Relaxed crystal structures

Ta6CoSb (Pm-3), relaxed in r2SCAN:
{"group": "Pm-3", "cell": {"a": 5.186}, "sites": [["Co", "1a", 0, 0, 0], ["Sb", "1b", 0.5, 0.5, 0.5], ["Ta", "6f", 0.2455, 0, 0.5]]}

Ta4CoSi (P4/mcc), relaxed in r2SCAN:
{"group": "P4/mcc", "cell": {"a": 6.172, "c": 4.971}, "sites": [["Co", "2a", 0, 0, 0.25], ["Si", "2c", 0.5, 0.5, 0.25], ["Ta", "8m", 0.1518, 0.6693, 0]]}

Ta4NiAl (I422), relaxed in r2SCAN:
{"group": "I422", "cell": {"a": 6.273, "c": 4.956}, "sites": [["Ta", "8j", 0.1566, 0.6566, 0.25], ["Ni", "2a", 0, 0, 0], ["Al", "2b", 0, 0, 0.5]]}

Ta3Mo4Sb (R3), relaxed in r2SCAN:
{"group": "R3", "cell": {"a": 7.272, "c": 8.959}, "sites": [["Sb", "3a", 0, 0, 0], ["Mo", "3a", 0, 0, 0.5061], ["Ta", "9b", 0.0047, 0.7531, 0.2574], ["Mo", "9b", 0.3317, 0.9197, 0.4221]]}

Ta4CoGe (Cmme), relaxed in r2SCAN:
{"group": "Cmme", "cell": {"a": 8.77, "b": 5.032, "c": 8.753}, "sites": [["Co", "4a", 0.25, 0, 0], ["Ge", "4b", 0.25, 0, 0.5], ["Ta", "8n", 0.1612, 0.25, 0.236], ["Ta", "4g", 0, 0.25, 0.9142], ["Ta", "4g", 0, 0.25, 0.5952]]}

Ta4CoSi (Cmme), relaxed in r2SCAN:
{"group": "Cmme", "cell": {"a": 8.701, "b": 4.983, "c": 8.703}, "sites": [["Co", "4a", 0.25, 0, 0], ["Si", "4b", 0.25, 0, 0.5], ["Ta", "8n", 0.1623, 0.25, 0.2414], ["Ta", "4g", 0, 0.25, 0.9142], ["Ta", "4g", 0, 0.25, 0.5917]]}

Ta4CoSi (Cmmm), relaxed in r2SCAN:
{"group": "Cmmm", "cell": {"a": 8.679, "b": 4.992, "c": 17.388}, "sites": [["Co", "8m", 0.25, 0.25, 0.1232], ["Si", "8m", 0.25, 0.25, 0.3725], ["Ta", "4g", 0.1618, 0, 0], ["Ta", "4h", 0.1637, 0, 0.5], ["Ta", "8o", 0.3379, 0, 0.2444], ["Ta", "4k", 0, 0, 0.167], ["Ta", "4k", 0, 0, 0.3293], ["Ta", "4l", 0, 0.5, 0.0803], ["Ta", "4l", 0, 0.5, 0.4195]]}

Ta4CoSi (I422), relaxed in r2SCAN:
{"group": "I422", "cell": {"a": 6.154, "c": 4.973}, "sites": [["Ta", "8j", 0.1605, 0.6605, 0.25], ["Co", "2a", 0, 0, 0], ["Si", "2b", 0, 0, 0.5]]}

Ta4CoSi (P4/nbm), relaxed in r2SCAN:
{"group": "P4/nbm", "origin": 2, "cell": {"a": 6.155, "c": 4.974}, "sites": [["Ta", "8m", 0.0899, 0.9101, 0.2436], ["Co", "2a", 0.25, 0.25, 0], ["Si", "2b", 0.25, 0.25, 0.5]]}

Ta4CoSi (P4/mbm), relaxed in r2SCAN:
{"group": "P4/mbm", "cell": {"a": 6.162, "c": 9.923}, "sites": [["Co", "4e", 0, 0, 0.1219], ["Si", "4e", 0, 0, 0.3691], ["Ta", "4g", 0.1597, 0.6597, 0], ["Ta", "4h", 0.1616, 0.6616, 0.5], ["Ta", "8k", 0.3397, 0.8397, 0.2437]]}
